Relaxed structures from a DFT study of F on O's site in a stack of monoclinic HfO2(010) between TiN(001) electrodes

They can include metastable forms and reference structures, such as a clean host or a free molecule. Learned potentials proposed many of the starting structures, and made any amorphous part.

A periodic cell (FHf56N60O111Ti60), relaxed in r2SCAN:
288
Lattice="10.59 0 0 3.6134 10.0883 0 0.1023 0.1834 29.9502" pbc="T T T"
Ti 3.295 1.372 0.026
Ti 8.03 4.886 0.024
N 5.959 5.291 0.014
N 12.419 6.145 0.018
Ti 6.279 7.399 0.019
Ti 8.651 9.087 0.011
N 6.577 9.466 0.013
N 9.415 0.234 0.061
Ti 7.374 0.649 0.052
N 5.309 1.077 0.061
Ti 9.7 2.348 0.07
Ti 5.707 3.163 0.054
Ti 1.478 4.104 0.064
N 10.71 8.654 0.061
Ti 4.477 9.827 0.065
Ti 12.695 8.239 0.158
Ti 9.429 0.268 2.149
N 7.379 0.669 2.135
Ti 5.317 1.074 2.149
N 3.267 1.497 2.082
Ti 1.211 1.917 2.089
N 9.747 2.36 2.114
Ti 7.696 2.784 2.118
N 5.64 3.187 2.106
Ti 3.584 3.619 2.063
N 1.524 4.023 2.108
Ti 10.068 4.469 2.107
N 8.007 4.876 2.099
Ti 5.954 5.295 2.103
N 3.897 5.707 2.092
Ti 12.42 6.112 2.131
N 10.372 6.555 2.123
Ti 8.317 6.971 2.104
N 6.271 7.38 2.096
Ti 4.224 7.791 2.081
N 12.738 8.232 2.125
N 8.624 9.067 2.126
Ti 6.585 9.475 2.122
N 4.513 9.903 2.11
Ti 10.658 8.648 2.164
N 9.435 0.249 4.231
N 5.324 1.089 4.234
Ti 3.267 1.511 4.204
N 1.216 1.926 4.196
Ti 9.749 2.355 4.215
N 7.693 2.774 4.229
Ti 5.636 3.2 4.201
N 3.583 3.603 4.202
Ti 1.527 4.035 4.205
N 10.061 4.454 4.244
Ti 8.009 4.876 4.237
N 5.952 5.285 4.218
Ti 3.9 5.701 4.234
N 12.429 6.13 4.243
N 8.32 6.97 4.244
Ti 6.263 7.378 4.23
N 4.208 7.806 4.201
Ti 12.736 8.231 4.241
N 6.572 9.488 4.23
Ti 4.512 9.904 4.208
Ti 7.386 0.674 4.254
Ti 10.369 6.553 4.268
N 10.682 8.658 4.266
Ti 8.635 9.056 4.254
Ti 9.449 0.257 6.325
Ti 5.327 1.104 6.319
N 3.27 1.502 6.314
Ti 1.225 1.938 6.285
N 9.751 2.35 6.323
Ti 7.683 2.782 6.338
Ti 3.576 3.587 6.321
N 1.53 4.028 6.331
Ti 5.957 5.273 6.337
N 3.893 5.703 6.312
N 6.264 7.378 6.323
Ti 4.212 7.812 6.311
N 12.744 8.24 6.331
N 8.631 9.082 6.347
N 4.519 9.913 6.308
N 7.387 0.679 6.36
N 5.631 3.191 6.369
Ti 10.063 4.45 6.401
N 8.003 4.865 6.351
Ti 12.416 6.132 6.373
N 10.375 6.555 6.352
Ti 8.333 6.962 6.402
Ti 10.675 8.66 6.395
Ti 6.578 9.485 6.352
Ti 3.911 5.699 8.308
Ti 7.397 0.802 8.412
Ti 3.256 1.527 8.382
N 1.231 1.932 8.366
Ti 9.802 2.288 8.377
N 3.549 3.601 8.44
Ti 1.573 3.978 8.385
Ti 7.925 4.766 8.405
Ti 10.43 6.533 8.384
Ti 6.186 7.345 8.367
N 4.211 7.804 8.394
Ti 12.826 8.293 8.37
Ti 8.615 9.187 8.367
Ti 4.514 9.929 8.363
N 9.463 0.257 8.483
N 5.328 1.102 8.45
N 7.676 2.781 8.458
Ti 5.565 3.16 8.525
N 5.927 5.273 8.547
N 8.348 6.96 8.539
N 6.573 9.455 8.528
N 10.062 4.44 8.6
N 12.457 6.16 8.582
N 10.669 8.688 8.565
O 3.226 1.291 10.437
O 9.948 2.252 10.491
F 3.907 5.799 10.509
O 6.386 7.295 10.501
O 4.508 9.884 10.459
O 7.715 0.672 10.559
O 5.134 3.427 10.623
O 1.571 4.246 10.645
O 7.967 4.915 10.622
Hf 8.346 6.915 10.649
O 12.64 8.36 10.578
O 10.461 6.568 10.726
O 8.577 8.987 10.736
Hf 10.636 8.996 10.705
Hf 6.409 9.459 10.734
Hf 10.021 4.147 10.761
Hf 12.52 6.334 10.851
Hf 9.708 0.337 11.16
Hf 5.84 5.163 11.305
Hf 3.193 2.95 11.441
O 5.255 6.614 12.589
O 1.642 2.567 12.718
O 4.1 4.242 12.842
O 9.712 4.193 12.806
O 12.618 6.174 12.84
O 10.985 8.999 12.796
O 6.288 9.304 12.819
O 9.305 1.378 12.93
O 4.195 1.678 12.892
O 6.773 4.224 12.898
O 8.515 6.798 12.859
O 3.346 9.106 12.862
Hf 4.812 8.035 13.764
Hf 10.699 2.699 13.866
Hf 5.423 3.002 13.903
Hf 9.887 7.819 13.984
Hf 8.253 5.022 14.133
Hf 3.727 0.242 14.261
Hf 2.895 5.182 14.309
Hf 12.685 9.941 14.289
O 5.537 1.175 14.903
O 9.985 6.111 14.923
O 10.721 1.027 15.011
O 4.492 6.253 15.015
O 1.492 3.803 15.214
O 8.579 8.827 15.156
O 5.973 8.853 15.345
O 4.196 3.716 15.405
O 9.422 3.711 15.379
O 6.818 3.757 15.352
O 11.236 8.729 15.383
O 3.316 8.701 15.466
O 7.295 6.241 15.59
O 8.155 1.132 15.707
O 2.799 1.233 15.674
O 12.566 6.199 15.816
Hf 6.456 0.137 16.398
Hf 10.88 5.103 16.438
Hf 5.587 5.185 16.389
Hf 4.715 10.142 16.474
Hf 8.16 2.865 16.848
Hf 7.313 7.905 16.815
Hf 2.862 2.899 16.879
Hf 12.613 7.896 16.921
O 1.142 1.836 17.518
O 6.433 1.823 17.523
O 10.859 6.847 17.546
O 5.626 6.888 17.517
O 8.744 9.286 17.782
O 9.589 4.249 17.895
O 4.303 4.288 17.888
O 3.457 9.312 17.945
O 1.655 4.269 17.955
O 6.944 4.28 17.96
O 6.119 9.317 17.962
O 11.386 9.314 17.997
O 3.794 1.832 18.312
O 9.064 1.814 18.348
O 8.23 6.857 18.311
O 2.951 6.862 18.383
Hf 5.534 2.907 19.012
Hf 10.803 2.877 19.021
Hf 4.687 7.918 19.04
Hf 9.951 7.923 19.002
Hf 8.229 5.115 19.446
Hf 7.39 10.186 19.43
Hf 2.953 5.127 19.465
Hf 12.666 10.181 19.464
O 10.798 1.148 20.095
O 5.523 1.153 20.1
O 4.689 6.175 20.104
O 9.959 6.194 20.114
O 6.823 3.735 20.476
O 1.523 3.751 20.457
O 5.952 8.81 20.463
O 8.599 8.806 20.531
O 11.24 8.789 20.501
O 4.181 3.744 20.573
O 9.456 3.73 20.557
O 3.312 8.793 20.567
O 2.878 1.147 20.903
O 7.299 6.196 20.89
O 12.643 6.195 20.949
O 8.161 1.144 20.973
Hf 1.117 0.146 21.596
Hf 5.614 5.133 21.612
Hf 10.893 5.139 21.578
Hf 10.034 10.21 21.616
Hf 7.31 7.912 21.999
Hf 12.624 7.935 22.036
Hf 2.898 2.843 22.052
Hf 8.225 2.85 22.117
O 1.157 1.864 22.682
O 10.927 6.831 22.745
O 5.576 6.882 22.702
O 6.459 1.796 22.822
O 9.607 4.343 23.027
O 6.943 4.247 23.105
O 1.748 4.258 23.095
O 4.317 4.28 23.108
O 6.123 9.338 23.072
O 8.727 9.339 23.082
O 11.404 9.306 23.122
O 3.444 9.398 23.056
O 8.25 6.858 23.429
O 9.272 1.829 23.544
O 3.738 1.827 23.603
O 2.948 6.962 23.591
Hf 10.882 3.05 24.216
Hf 9.94 7.903 24.17
Hf 4.706 8.106 24.172
Hf 5.463 2.901 24.279
Hf 3.001 5.21 24.552
Hf 8.171 5.153 24.602
Hf 7.34 10.071 24.634
Hf 12.618 10.105 24.659
O 5.199 1.246 25.527
O 11.857 4.794 25.46
O 4.728 6.548 25.525
O 0.907 1.834 25.634
O 9.372 3.778 25.625
O 6.795 3.915 25.605
O 9.62 6.349 25.578
O 8.557 8.716 25.591
O 11.149 8.879 25.571
O 5.864 9.064 25.613
O 4.131 3.949 25.715
O 3.298 8.862 25.694
O 7.974 1.349 25.764
Hf 10.003 10.149 26.628
Hf 6.033 5.431 26.921
Hf 10.522 4.859 27.053
Hf 7.911 2.859 27.224
Hf 8.494 7.269 27.239
Hf 4.553 8.118 27.241
Hf 1.163 1.823 27.626
O 8.13 5.063 27.728
O 6.432 7.361 27.75
O 3.187 1.809 27.794
Hf 3.718 3.736 27.777
O 4.119 5.917 27.844
O 9.877 2.797 27.88
O 5.835 3.509 27.884
O 1.642 4.034 27.877
O 10.386 6.652 27.924
O 4.501 9.986 27.931
O 8.903 9.157 27.981
O 7.336 1.074 28.056
N 4.28 7.99 29.74
N 1.287 2.061 29.886
N 7.808 2.973 29.889
N 3.689 3.785 29.887
N 10.166 4.651 29.936
Ti 3.991 5.976 29.945
Ti 10.499 6.753 29.942
N 8.419 7.153 29.866

A periodic cell (FHf56N60O111Ti60), relaxed in r2SCAN:
288
Lattice="10.59 0 0 3.6134 10.0883 0 0.1023 0.1834 29.9502" pbc="T T T"
Ti 3.368 1.381 0.042
N 10.134 4.474 0.005
Ti 8.095 4.894 0.042
N 6.03 5.298 0.025
Ti 3.967 5.799 0.016
N 12.492 6.152 0.038
Ti 10.47 6.575 -0.001
Ti 6.348 7.408 0.038
Ti 8.725 9.088 0.029
N 6.65 9.473 0.032
N 9.489 0.242 0.077
Ti 7.446 0.656 0.06
N 5.381 1.083 0.076
Ti 9.771 2.352 0.085
Ti 5.773 3.171 0.064
Ti 1.548 4.112 0.078
N 10.784 8.658 0.075
Ti 4.552 9.838 0.082
Ti 12.773 8.246 0.181
N 3.35 1.506 2.103
Ti 1.295 1.927 2.106
N 9.831 2.367 2.135
Ti 7.779 2.787 2.127
N 5.723 3.197 2.123
Ti 3.666 3.624 2.069
N 1.609 4.032 2.127
Ti 10.151 4.477 2.13
N 8.09 4.883 2.115
Ti 6.035 5.301 2.127
N 3.979 5.716 2.114
N 10.455 6.563 2.138
Ti 8.4 6.978 2.122
N 6.355 7.389 2.115
Ti 4.309 7.802 2.108
N 12.822 8.241 2.15
N 8.708 9.075 2.145
Ti 6.669 9.486 2.141
N 4.596 9.914 2.134
Ti 9.512 0.279 2.17
N 7.463 0.675 2.152
Ti 5.401 1.084 2.167
Ti 12.506 6.121 2.159
Ti 10.742 8.655 2.179
N 5.421 1.094 4.248
Ti 3.358 1.526 4.23
N 1.313 1.938 4.224
Ti 9.845 2.361 4.244
N 7.794 2.782 4.247
Ti 5.734 3.211 4.231
N 3.681 3.615 4.232
Ti 1.635 4.042 4.237
N 6.05 5.298 4.23
N 4.304 7.819 4.231
Ti 4.606 9.919 4.241
N 9.532 0.26 4.265
Ti 7.484 0.676 4.277
N 10.162 4.464 4.259
Ti 8.109 4.887 4.255
Ti 3.997 5.712 4.258
N 12.529 6.143 4.267
Ti 10.467 6.566 4.298
N 8.417 6.978 4.265
Ti 6.359 7.393 4.251
Ti 12.835 8.248 4.267
N 10.778 8.662 4.288
Ti 8.729 9.057 4.273
N 6.667 9.498 4.256
Ti 5.433 1.093 6.325
N 3.377 1.516 6.33
Ti 1.329 1.958 6.324
N 1.65 4.046 6.349
Ti 6.071 5.3 6.336
Ti 4.321 7.823 6.348
N 4.623 9.934 6.347
Ti 9.557 0.264 6.371
N 7.494 0.683 6.37
N 9.862 2.365 6.358
Ti 7.796 2.792 6.37
N 5.753 3.197 6.35
Ti 3.701 3.6 6.383
Ti 10.199 4.462 6.392
N 8.126 4.874 6.362
N 4.011 5.721 6.352
Ti 12.536 6.157 6.384
N 10.487 6.563 6.399
Ti 8.435 6.962 6.428
N 6.373 7.398 6.364
N 12.853 8.254 6.37
Ti 10.782 8.667 6.427
N 8.732 9.079 6.371
Ti 6.675 9.512 6.386
Ti 7.484 0.769 8.403
N 5.439 1.08 8.427
Ti 3.38 1.494 8.388
N 1.337 1.969 8.409
Ti 9.902 2.378 8.416
Ti 5.774 3.173 8.423
Ti 1.687 4.025 8.402
Ti 8.103 4.799 8.412
N 6.082 5.282 8.444
Ti 4.065 5.756 8.365
Ti 10.539 6.494 8.449
Ti 6.295 7.365 8.435
Ti 12.94 8.283 8.415
Ti 8.696 9.151 8.392
Ti 4.629 9.951 8.412
N 7.808 2.776 8.542
N 4.317 7.83 8.451
N 9.563 0.289 8.595
N 3.736 3.596 8.587
N 10.24 4.457 8.616
N 12.586 6.213 8.625
N 8.442 6.941 8.615
N 10.77 8.694 8.579
N 6.677 9.494 8.584
O 3.344 1.447 10.485
O 9.679 2.406 10.518
O 1.907 4.305 10.48
F 4.069 5.617 10.527
O 4.644 9.976 10.5
O 7.626 0.731 10.62
O 5.779 3.099 10.552
O 8.331 4.702 10.623
O 6.412 7.472 10.571
O 12.732 8.423 10.626
O 10.542 6.634 10.714
Hf 8.223 6.739 10.75
Hf 10.674 8.881 10.689
Hf 3.785 3.31 10.794
O 8.651 8.877 10.808
Hf 6.571 9.565 10.816
Hf 9.817 0.377 11.086
Hf 12.778 6.386 11.063
Hf 7.656 2.814 11.214
Hf 10.595 4.146 11.182
O 11.511 2.624 12.304
O 11.866 5.436 12.644
O 3.342 6.82 12.715
O 8.805 1.473 12.811
O 3.878 3.932 12.789
O 10.969 8.882 12.826
O 4.467 1.277 12.934
O 6.849 3.624 12.949
O 9.434 4.109 12.873
O 8.333 6.706 12.9
O 6.14 9.171 12.85
O 13.906 9.489 12.855
Hf 4.519 8.112 13.766
Hf 5.211 2.859 13.948
Hf 10.542 2.728 13.952
Hf 2.807 5.243 14.048
Hf 9.744 7.753 13.972
Hf 8.048 4.937 14.179
Hf 12.386 10.02 14.184
Hf 3.589 0.146 14.308
O 4.591 6.245 14.776
O 9.836 6.074 14.925
O 10.404 1.049 15.032
O 11.905 3.781 15.12
O 8.455 8.789 15.149
O 5.093 1.285 15.35
O 3.156 8.68 15.304
O 9.233 3.721 15.416
O 3.963 3.85 15.354
O 6.594 3.765 15.395
O 11.069 8.742 15.384
O 5.792 8.835 15.373
O 2.477 1.294 15.475
O 7.865 1.19 15.591
O 7.194 6.216 15.62
O 12.505 6.19 15.671
Hf 5.419 5.192 16.341
Hf 10.8 5.081 16.396
Hf 4.551 10.17 16.417
Hf 6.299 0.13 16.452
Hf 2.776 2.869 16.809
Hf 7.18 7.869 16.826
Hf 12.5 7.866 16.844
Hf 8.019 2.856 16.881
O 1.07 1.815 17.503
O 10.79 6.819 17.502
O 5.492 6.881 17.491
O 6.427 1.752 17.672
O 8.622 9.247 17.806
O 1.593 4.246 17.885
O 9.517 4.237 17.892
O 4.223 4.257 17.869
O 5.989 9.322 17.947
O 13.918 9.279 17.858
O 6.853 4.264 17.968
O 11.286 9.279 17.982
O 3.726 1.795 18.236
O 9.03 1.775 18.271
O 2.856 6.842 18.321
O 8.138 6.833 18.305
Hf 5.44 2.902 19.019
Hf 10.733 2.867 18.991
Hf 4.58 7.927 19.014
Hf 9.87 7.895 18.992
Hf 2.878 5.119 19.424
Hf 8.153 5.092 19.438
Hf 7.295 10.171 19.407
Hf 12.572 10.167 19.433
O 10.708 1.135 20.073
O 5.391 1.162 20.141
O 4.613 6.175 20.074
O 9.895 6.175 20.096
O 1.454 3.752 20.414
O 5.872 8.8 20.448
O 6.747 3.728 20.477
O 9.388 3.712 20.544
O 3.223 8.787 20.52
O 8.524 8.793 20.515
O 11.157 8.781 20.488
O 4.101 3.75 20.561
O 8.077 1.148 20.928
O 2.781 1.156 20.862
O 7.239 6.189 20.884
O 12.582 6.189 20.922
Hf 1.05 0.146 21.569
Hf 5.552 5.138 21.593
Hf 10.841 5.126 21.56
Hf 9.965 10.21 21.598
Hf 2.853 2.83 22.044
Hf 7.254 7.906 21.991
Hf 12.565 7.92 22.021
Hf 8.176 2.838 22.115
O 1.115 1.855 22.672
O 10.878 6.821 22.728
O 5.52 6.883 22.686
O 6.432 1.785 22.828
O 9.573 4.332 23.019
O 3.394 9.382 23.025
O 6.906 4.248 23.099
O 1.714 4.252 23.076
O 4.284 4.275 23.099
O 6.077 9.344 23.06
O 8.68 9.336 23.074
O 11.358 9.297 23.107
O 8.206 6.862 23.428
O 9.245 1.819 23.529
O 3.717 1.824 23.58
O 2.904 6.961 23.587
Hf 10.864 3.043 24.214
Hf 9.906 7.907 24.162
Hf 4.669 8.111 24.162
Hf 5.444 2.911 24.278
Hf 2.988 5.206 24.543
Hf 8.164 5.148 24.592
Hf 7.323 10.072 24.622
Hf 12.586 10.093 24.641
O 11.851 4.792 25.449
O 5.182 1.249 25.516
O 4.727 6.557 25.518
O 0.956 1.862 25.634
O 9.376 3.772 25.626
O 6.802 3.914 25.603
O 9.618 6.351 25.566
O 8.544 8.726 25.596
O 11.126 8.883 25.561
O 5.854 9.052 25.603
O 4.13 3.955 25.714
O 3.293 8.885 25.683
O 7.972 1.352 25.757
Hf 10.004 10.169 26.627
Hf 6.069 5.439 26.928
Hf 10.547 4.852 27.057
Hf 7.946 2.86 27.225
Hf 8.533 7.271 27.242
Hf 4.595 8.13 27.225
Hf 1.215 1.83 27.63
O 8.174 5.066 27.729
O 6.475 7.372 27.75
O 3.238 1.82 27.802
Hf 3.761 3.749 27.791
O 9.923 2.802 27.883
O 5.884 3.514 27.889
O 1.687 4.046 27.878
O 4.171 5.935 27.857
O 10.431 6.646 27.923
O 4.56 9.989 27.939
O 8.954 9.152 27.993
O 7.379 1.071 28.056
N 4.353 7.998 29.777
N 1.357 2.071 29.898
N 7.876 2.977 29.902
N 3.756 3.795 29.901
N 8.49 7.159 29.884

A periodic cell (FHf56N60O111Ti60), relaxed in r2SCAN:
288
Lattice="10.59 0 0 3.6134 10.0883 0 0.1023 0.1834 29.9502" pbc="T T T"
Ti 3.311 1.359 0.035
N 10.08 4.453 0.005
Ti 8.044 4.872 0.036
N 5.975 5.278 0.031
Ti 3.908 5.783 0.005
N 12.437 6.132 0.034
Ti 10.412 6.555 -0.001
Ti 6.296 7.385 0.036
Ti 8.67 9.069 0.018
N 6.595 9.452 0.026
N 9.433 0.22 0.071
Ti 7.391 0.636 0.057
N 5.327 1.062 0.072
Ti 9.717 2.336 0.08
Ti 5.723 3.152 0.061
Ti 1.495 4.088 0.073
N 10.727 8.639 0.073
Ti 4.494 9.813 0.075
Ti 12.715 8.222 0.175
N 7.397 0.654 2.144
N 3.286 1.481 2.093
Ti 1.231 1.903 2.103
N 9.766 2.345 2.125
Ti 7.714 2.769 2.135
N 5.659 3.173 2.121
Ti 3.604 3.604 2.074
N 1.544 4.008 2.122
Ti 10.086 4.454 2.123
N 8.025 4.862 2.116
Ti 5.973 5.28 2.113
N 3.916 5.691 2.108
Ti 12.44 6.095 2.149
N 10.39 6.54 2.138
Ti 8.334 6.955 2.124
N 6.291 7.363 2.118
Ti 4.246 7.774 2.106
N 12.757 8.217 2.142
N 8.643 9.051 2.139
Ti 6.605 9.457 2.136
N 4.533 9.887 2.123
Ti 9.448 0.254 2.163
Ti 5.336 1.059 2.16
Ti 10.676 8.632 2.176
N 9.458 0.232 4.245
N 5.345 1.068 4.245
Ti 3.287 1.492 4.217
N 1.238 1.909 4.211
Ti 9.774 2.337 4.228
N 7.717 2.756 4.241
Ti 5.654 3.183 4.227
N 3.603 3.587 4.216
Ti 1.55 4.017 4.224
N 4.229 7.788 4.226
Ti 4.535 9.887 4.225
Ti 7.407 0.652 4.263
N 10.083 4.439 4.26
Ti 8.031 4.862 4.258
N 5.974 5.267 4.25
Ti 3.923 5.683 4.255
N 12.451 6.115 4.256
Ti 10.391 6.54 4.291
N 8.342 6.952 4.27
Ti 6.286 7.356 4.256
Ti 12.758 8.217 4.255
N 10.704 8.64 4.281
Ti 8.656 9.037 4.272
N 6.593 9.468 4.25
Ti 9.477 0.241 6.337
Ti 5.345 1.073 6.33
N 3.291 1.479 6.33
Ti 1.249 1.916 6.304
N 9.779 2.336 6.337
Ti 7.714 2.761 6.345
Ti 3.599 3.568 6.338
N 1.555 4.015 6.347
N 3.919 5.683 6.335
Ti 4.238 7.793 6.338
N 4.543 9.893 6.329
N 7.411 0.658 6.365
N 5.656 3.165 6.372
Ti 10.088 4.441 6.416
N 8.03 4.846 6.37
Ti 5.985 5.256 6.396
Ti 12.449 6.122 6.374
N 10.403 6.54 6.386
Ti 8.349 6.94 6.434
N 6.287 7.356 6.359
N 12.769 8.224 6.358
Ti 10.699 8.641 6.415
N 8.652 9.055 6.369
Ti 6.595 9.454 6.383
Ti 3.891 5.687 8.338
Ti 7.437 0.776 8.416
Ti 3.266 1.496 8.402
N 1.255 1.921 8.384
Ti 9.831 2.3 8.395
Ti 1.609 4.008 8.385
Ti 8.01 4.731 8.421
Ti 10.48 6.531 8.43
Ti 6.206 7.308 8.408
N 4.235 7.779 8.429
Ti 12.848 8.244 8.407
Ti 8.635 9.159 8.394
Ti 4.52 9.911 8.39
N 9.488 0.251 8.488
N 5.349 1.061 8.454
N 7.714 2.757 8.459
Ti 5.59 3.078 8.47
N 3.576 3.57 8.453
N 10.112 4.438 8.627
N 5.966 5.215 8.648
N 12.486 6.153 8.597
N 8.362 6.942 8.608
N 10.699 8.68 8.579
N 6.581 9.412 8.554
O 3.242 1.228 10.432
O 7.736 0.689 10.541
O 9.985 2.319 10.489
F 3.968 5.73 10.501
O 4.497 9.878 10.466
O 8.061 4.874 10.607
O 12.667 8.363 10.618
O 5.146 3.246 10.654
O 10.506 6.624 10.739
O 6.357 7.19 10.746
O 8.587 8.968 10.741
Hf 10.661 9.004 10.712
Hf 6.388 9.421 10.746
Hf 10.134 4.213 10.815
O 1.645 4.385 10.78
Hf 8.378 6.916 10.751
Hf 5.963 4.957 10.902
Hf 9.71 0.45 11.19
Hf 12.686 6.438 11.227
Hf 3.072 2.861 11.482
O 1.452 2.371 12.571
O 3.539 6.787 12.703
O 9.659 4.224 12.826
O 11.061 9.114 12.799
O 6.238 9.169 12.827
O 4.121 1.647 12.902
O 3.834 4.179 12.854
O 6.572 4.478 12.867
O 8.625 6.807 12.886
O 13.974 9.406 12.869
O 9.156 1.506 12.951
O 11.775 6.255 13.103
Hf 10.303 7.506 13.835
Hf 4.632 8.145 13.784
Hf 10.657 2.729 13.883
Hf 5.306 3.06 13.868
Hf 8.187 5.043 14.162
Hf 2.906 5.415 14.221
Hf 3.738 0.16 14.272
Hf 12.578 10.044 14.262
O 5.475 1.247 14.905
O 4.601 6.319 14.914
O 10.636 1.087 15.057
O 1.447 3.846 15.145
O 9.775 6.144 15.159
O 8.579 8.852 15.212
O 6.765 3.752 15.291
O 5.921 8.879 15.338
O 9.357 3.698 15.38
O 4.135 3.851 15.371
O 3.288 8.713 15.368
O 11.223 8.699 15.355
O 2.786 1.246 15.635
O 7.223 6.249 15.572
O 8.073 1.125 15.698
O 12.563 6.225 15.815
Hf 9.983 10.183 16.335
Hf 10.864 5.085 16.448
Hf 5.577 5.2 16.377
Hf 1.091 0.1 16.456
Hf 8.113 2.845 16.836
Hf 2.854 2.925 16.832
Hf 7.326 7.925 16.766
Hf 12.591 7.925 16.919
O 6.39 1.809 17.504
O 1.14 1.861 17.501
O 5.607 6.899 17.494
O 10.906 6.833 17.592
O 8.731 9.296 17.815
O 9.582 4.244 17.898
O 1.657 4.269 17.943
O 4.292 4.29 17.875
O 6.929 4.281 17.924
O 3.438 9.319 17.896
O 6.107 9.329 17.942
O 11.364 9.321 17.976
O 3.768 1.842 18.287
O 9.051 1.813 18.324
O 8.232 6.853 18.272
O 2.956 6.873 18.36
Hf 5.515 2.898 18.982
Hf 10.796 2.881 19.01
Hf 4.684 7.923 19.008
Hf 9.94 7.923 18.986
Hf 2.947 5.135 19.445
Hf 8.219 5.12 19.422
Hf 7.378 10.189 19.405
Hf 12.645 10.186 19.442
O 10.783 1.147 20.074
O 5.5 1.163 20.099
O 4.682 6.184 20.088
O 9.929 6.199 20.12
O 6.812 3.739 20.449
O 1.51 3.756 20.446
O 5.942 8.813 20.448
O 9.445 3.731 20.549
O 3.296 8.8 20.541
O 8.586 8.812 20.532
O 11.226 8.793 20.489
O 4.166 3.753 20.564
O 2.86 1.152 20.886
O 7.285 6.2 20.87
O 12.627 6.2 20.929
O 8.145 1.147 20.953
Hf 1.107 0.146 21.571
Hf 5.605 5.131 21.586
Hf 10.881 5.141 21.564
Hf 10.018 10.211 21.598
Hf 2.891 2.842 22.037
Hf 7.301 7.91 21.982
Hf 12.615 7.937 22.015
Hf 8.218 2.85 22.101
O 1.149 1.861 22.672
O 10.925 6.829 22.739
O 5.568 6.879 22.689
O 6.454 1.795 22.813
O 9.606 4.339 23.023
O 3.438 9.393 23.038
O 6.941 4.247 23.09
O 1.745 4.255 23.087
O 4.317 4.277 23.1
O 6.116 9.338 23.061
O 8.721 9.34 23.081
O 11.396 9.305 23.111
O 8.245 6.857 23.42
O 9.267 1.826 23.533
O 3.735 1.825 23.593
O 2.946 6.959 23.575
Hf 4.701 8.101 24.147
Hf 10.883 3.041 24.203
Hf 9.936 7.903 24.159
Hf 5.463 2.898 24.265
Hf 3.004 5.207 24.538
Hf 8.175 5.146 24.586
Hf 7.343 10.067 24.62
Hf 12.611 10.1 24.642
O 5.199 1.242 25.52
O 11.865 4.792 25.456
O 4.728 6.55 25.517
O 0.92 1.839 25.634
O 9.376 3.77 25.622
O 6.802 3.908 25.596
O 9.623 6.344 25.571
O 8.556 8.713 25.592
O 11.146 8.877 25.563
O 5.864 9.049 25.605
O 4.139 3.954 25.717
O 3.3 8.865 25.68
O 7.976 1.343 25.76
Hf 10.004 10.146 26.625
Hf 6.039 5.423 26.91
Hf 10.534 4.849 27.041
Hf 7.922 2.852 27.215
Hf 8.503 7.258 27.231
Hf 4.576 8.122 27.206
Hf 1.174 1.815 27.625
O 8.136 5.054 27.73
O 3.198 1.804 27.8
Hf 3.729 3.733 27.778
O 6.445 7.35 27.751
O 9.888 2.79 27.884
O 5.849 3.502 27.888
O 1.653 4.024 27.881
O 4.135 5.916 27.851
O 10.393 6.634 27.93
O 4.515 9.973 27.938
O 8.921 9.14 27.987
O 7.347 1.067 28.058
N 4.298 7.978 29.775
N 1.303 2.049 29.895
N 7.823 2.959 29.907
N 3.705 3.774 29.894
N 8.436 7.139 29.887
